Relaxed structures: InAs/AlAs0.9375Sb0.0625 on InP(001)

Each layer is strained to the substrate's lattice, and an alloy is one quasirandom cell.

A superlattice of the two layers (Al24As47In24Sb), relaxed in r2SCAN:
96
Lattice="8.3226 0 0 0 8.3226 0 0 0 35.4459" pbc="T T T"
In 0 4.177 0.791
In 4.161 4.163 0.768
In 0 8.307 0.791
In 4.161 8.321 0.768
As 2.087 4.167 2.359
As 6.235 4.167 2.359
As 2.087 8.317 2.359
As 6.236 8.317 2.359
In 2.082 2.081 3.936
In 6.241 2.081 3.936
In 2.086 6.242 3.947
In 6.237 6.242 3.947
As 0 2.081 5.517
As 4.161 2.081 5.521
As 0 6.242 5.522
As 4.161 6.242 5.532
In 0 0.001 7.104
In 4.161 0.003 7.108
In 0 4.16 7.104
In 4.161 4.158 7.108
As 2.079 0.001 8.688
As 6.243 0.001 8.688
As 2.079 4.16 8.688
As 6.243 4.16 8.688
In 2.08 2.081 10.271
In 6.243 2.081 10.271
In 2.081 6.242 10.27
In 6.242 6.242 10.27
As 0 2.081 11.854
As 4.161 2.081 11.853
As 0 6.242 11.852
As 4.161 6.242 11.853
In 0 0 13.434
In 4.161 0.001 13.436
In 0 4.162 13.434
In 4.161 4.161 13.436
As 2.08 0 15.017
As 6.243 0 15.017
As 2.08 4.162 15.017
As 6.243 4.162 15.017
In 2.078 2.081 16.596
In 6.244 2.081 16.596
In 2.081 6.242 16.597
In 6.242 6.242 16.597
As 0 2.081 18.199
As 4.161 2.081 18.193
As 0 6.242 18.195
As 4.161 6.242 18.19
Al 0 4.163 19.538
Al 4.161 4.164 19.529
Al 0 8.321 19.538
Al 4.161 8.32 19.529
As 2.086 4.166 20.898
As 6.237 4.166 20.898
As 2.086 8.318 20.898
As 6.237 8.318 20.898
Al 2.091 2.081 22.252
Al 6.232 2.081 22.252
Al 2.083 6.242 22.27
Al 6.239 6.242 22.27
As 0 2.081 23.585
As 4.161 2.081 23.635
As 0 6.242 23.632
As 4.161 6.242 23.643
Al 0 0.025 24.966
Al 4.161 0.002 25.006
Al 0 4.136 24.966
Al 4.161 4.16 25.006
As 2.06 0.021 26.349
As 6.263 0.021 26.349
As 2.06 4.141 26.349
As 6.263 4.141 26.349
Al 1.979 6.242 27.674
Al 6.344 6.242 27.674
Al 2.071 2.081 27.755
Al 6.252 2.081 27.755
As 0 2.081 29.135
As 4.161 2.081 29.127
As 0 6.242 29.144
Sb 4.161 6.242 29.137
Al 0 0.01 30.516
Al 0 4.152 30.516
Al 4.161 0.103 30.599
Al 4.161 4.058 30.599
As 2.059 0.022 31.923
As 6.263 0.022 31.923
As 2.059 4.14 31.923
As 6.263 4.14 31.923
Al 2.053 2.081 33.31
Al 6.269 2.081 33.31
Al 2.08 6.242 33.267
Al 6.243 6.242 33.267
As 4.161 2.081 34.616
As 0 6.242 34.615
As 4.161 6.242 34.608
As 0 2.081 34.672
